Relaxed crystal structures

LiCuMgSiS4 (P21), relaxed in r2SCAN:
{"group": "P2_1", "cell": {"a": 6.57, "b": 6.203, "c": 7.575, "beta": 89.97}, "sites": [["Cu", "2a", 0.3269, 0, 0.002], ["Li", "2a", 0.3291, -0.0143, 0.4938], ["Mg", "2a", 0.849, 0.9852, 0.7566], ["Si", "2a", 0.1758, 0.4896, 0.7528], ["S", "2a", 0.191, 0.8335, 0.7568], ["S", "2a", 0.8668, 0.3831, 0.7608], ["S", "2a", 0.3418, 0.368, 0.9768], ["S", "2a", 0.3211, 0.3732, 0.5203]]}

LiCuAl2S4 (I-4), relaxed in r2SCAN:
{"group": "I-4", "cell": {"a": 5.397, "c": 10.407}, "sites": [["Cu", "2a", 0, 0, 0], ["Li", "2c", 0, 0.5, 0.25], ["Al", "2b", 0, 0, 0.5], ["Al", "2d", 0, 0.5, 0.75], ["S", "8g", 0.2654, 0.2444, 0.1224]]}

LiCuAl2S4 (P21), relaxed in r2SCAN:
{"group": "P2_1", "cell": {"a": 7.616, "b": 6.178, "c": 6.468, "beta": 90.08}, "sites": [["Cu", "2a", 0.6233, 0, 0.0866], ["Li", "2a", 0.8745, -0.01, 0.5882], ["Al", "2a", 0.1295, -0.0084, 0.0764], ["Al", "2a", 0.3781, -0.0077, 0.5782], ["S", "2a", 0.1219, 0.3586, 0.0608], ["S", "2a", 0.3837, 0.3588, 0.5808], ["S", "2a", 0.6257, 0.3722, 0.0894], ["S", "2a", 0.8632, 0.3803, 0.592]]}

LiCuAl2S4 (Pc), relaxed in r2SCAN:
{"group": "Pn", "cell": {"a": 6.187, "b": 6.468, "c": 7.616, "beta": 90.14}, "sites": [["Cu", "2a", 0, 0.8368, 0.623], ["Li", "2a", 0.9955, 0.3362, 0.8747], ["Al", "2a", 0.9954, 0.8291, 0.1254], ["Al", "2a", 0.9961, 0.3244, 0.3742], ["S", "2a", 0.3617, 0.8296, 0.1151], ["S", "2a", 0.3624, 0.3133, 0.377], ["S", "2a", 0.3721, 0.8423, 0.6341], ["S", "2a", 0.3873, 0.3409, 0.8706]]}

NaCuAl2S4 (Pc), relaxed in r2SCAN:
{"group": "Pn", "cell": {"a": 6.312, "b": 6.565, "c": 7.941, "beta": 90.42}, "sites": [["Cu", "2a", 0, 0.8361, 0.623], ["Na", "2a", 0.9979, 0.3327, 0.8776], ["Al", "2a", 0.9991, 0.8298, 0.127], ["Al", "2a", 1.0008, 0.3136, 0.3751], ["S", "2a", 0.3557, 0.8398, 0.0992], ["S", "2a", 0.358, 0.2814, 0.38], ["S", "2a", 0.3649, 0.8532, 0.6526], ["S", "2a", 0.4249, 0.3472, 0.8686]]}

LiCuAlBS4 (Pc), relaxed in r2SCAN:
{"group": "Pn", "cell": {"a": 5.907, "b": 6.089, "c": 7.453, "beta": 89.94}, "sites": [["Cu", "2a", 0, 0.827, 0.623], ["Li", "2a", 0.9879, 0.3415, 0.8729], ["Al", "2a", 0.9931, 0.8203, 0.127], ["B", "2a", 0.993, 0.3185, 0.3741], ["S", "2a", 0.3763, 0.8178, 0.0889], ["S", "2a", 0.3232, 0.3004, 0.375], ["S", "2a", 0.3821, 0.8253, 0.6598], ["S", "2a", 0.3951, 0.3758, 0.8739]]}

CuMgBeAlS4 (Pc), relaxed in r2SCAN:
{"group": "Pn", "cell": {"a": 6.106, "b": 6.388, "c": 7.508, "beta": 89.99}, "sites": [["Cu", "2a", 0, 0.8357, 0.623], ["Mg", "2a", 0.9929, 0.3397, 0.8738], ["Al", "2a", 0.994, 0.8294, 0.1256], ["Be", "2a", 0.9949, 0.3238, 0.3736], ["S", "2a", 0.3641, 0.8253, 0.1009], ["S", "2a", 0.3435, 0.3072, 0.3771], ["S", "2a", 0.3752, 0.8368, 0.6468], ["S", "2a", 0.3949, 0.355, 0.8708]]}

CuMgBeAlS4 (Pc), relaxed in HSEsol:
{"group": "Pn", "cell": {"a": 6.067, "b": 6.35, "c": 7.476, "beta": 89.98}, "sites": [["Cu", "2a", 0, 0.836, 0.623], ["Mg", "2a", 0.9933, 0.3397, 0.8744], ["Al", "2a", 0.9946, 0.8292, 0.126], ["Be", "2a", 0.9958, 0.3241, 0.3738], ["S", "2a", 0.3653, 0.824, 0.1005], ["S", "2a", 0.3435, 0.3067, 0.3776], ["S", "2a", 0.3768, 0.8363, 0.648], ["S", "2a", 0.3959, 0.3559, 0.871]]}

LiCu2Mg2Be2Al3S10 (P21), relaxed in r2SCAN:
{"group": "P2_1", "cell": {"a": 16.161, "b": 6.125, "c": 7.551, "beta": 96.42}, "sites": [["Li", "2a", 0.0636, 0.4979, 0.2744], ["Al", "2a", 0.0718, 0.5001, 0.7785], ["Cu", "2a", 0.14, 0.0042, 0.5413], ["Al", "2a", 0.1333, -0.0003, 0.0473], ["Cu", "2a", 0.2707, 0.5048, 0.0687], ["Al", "2a", 0.2706, 0.5008, 0.57], ["Mg", "2a", 0.335, -0.0014, 0.8441], ["Be", "2a", 0.3328, 0.0005, 0.3348], ["Mg", "2a", 0.4648, 0.5029, 0.3616], ["Be", "2a", 0.4715, 0.5026, 0.8685], ["S", "2a", 0.0629, 0.8918, 0.275], ["S", "2a", 0.0778, 0.8688, 0.7807], ["S", "2a", 0.138, 0.3784, 0.5505], ["S", "2a", 0.1356, 0.3685, 0.0349], ["S", "2a", 0.2659, 0.8787, 0.0974], ["S", "2a", 0.2744, 0.8703, 0.5504], ["S", "2a", 0.3434, 0.4, 0.8316], ["S", "2a", 0.3255, 0.3489, 0.3374], ["S", "2a", 0.4604, 0.9039, 0.3466], ["S", "2a", 0.4755, 0.8508, 0.8936]]}

CuMgBeAlS4 (P21), relaxed in r2SCAN:
{"group": "P2_1", "cell": {"a": 7.29, "b": 6.12, "c": 7.505, "beta": 118.94}, "sites": [["Cu", "2a", 0.1627, 0.505, 0.3319], ["Al", "2a", 0.1702, 0.4985, 0.8463], ["Mg", "2a", 0.3349, 0.0009, 0.6649], ["Be", "2a", 0.3292, -0.0015, 0.1593], ["S", "2a", 0.1669, 0.8796, 0.3138], ["S", "2a", 0.1744, 0.8685, 0.8611], ["S", "2a", 0.3439, 0.4003, 0.674], ["S", "2a", 0.3184, 0.3455, 0.1575]]}

LiCuAl2S4 (Cmc21), relaxed in r2SCAN:
{"group": "Cmc2_1", "cell": {"a": 7.373, "b": 13.269, "c": 6.196}, "sites": [["Li", "4a", 0, 0.1675, 0], ["Cu", "4a", 0, 0.336, 0.4964], ["Al", "8b", 0.2492, 0.4202, 0.0045], ["S", "4a", 0, 0.1675, 0.6113], ["S", "4a", 0, 0.3373, 0.1257], ["S", "8b", 0.2464, 0.422, 0.6386]]}

CuMgBeAlS4 (I-4), relaxed in r2SCAN:
{"group": "I-4", "cell": {"a": 5.331, "c": 10.279}, "sites": [["Cu", "2a", 0, 0, 0], ["Mg", "2c", 0, 0.5, 0.25], ["Al", "2b", 0, 0, 0.5], ["Be", "2d", 0, 0.5, 0.75], ["S", "8g", 0.2794, 0.23, 0.1256]]}

CuMgBeAlS4 (P21/c), relaxed in r2SCAN:
{"group": "P2_1/n", "cell": {"a": 6.183, "b": 12.778, "c": 7.64, "beta": 90.94}, "sites": [["Al", "4e", 0.334, 0.4148, 0.2658], ["Cu", "4e", 0.1621, 0.4282, 0.7638], ["Mg", "4e", 0.34, 0.1664, 0.5225], ["Be", "4e", 0.3412, 0.167, 0.0073], ["S", "4e", 0.2377, 0.3292, 0.0155], ["S", "4e", 0.1853, 0.3379, 0.4982], ["S", "4e", 0.2697, 0.0827, 0.243], ["S", "4e", 0.2014, 0.0909, 0.7883]]}

CuMgBeAlS4 (Pc), relaxed in r2SCAN:
{"group": "Pn", "cell": {"a": 6.118, "b": 6.564, "c": 7.289, "beta": 90.06}, "sites": [["Cu", "2a", 0, 0.8311, 0.625], ["Be", "2a", 0.992, 0.341, 0.8732], ["Mg", "2a", 0.9927, 0.836, 0.1231], ["Al", "2a", 0.9917, 0.3462, 0.3753], ["S", "2a", 0.3931, 0.8284, 0.1331], ["S", "2a", 0.3615, 0.3615, 0.3646], ["S", "2a", 0.3738, 0.811, 0.6145], ["S", "2a", 0.3392, 0.342, 0.8834]]}
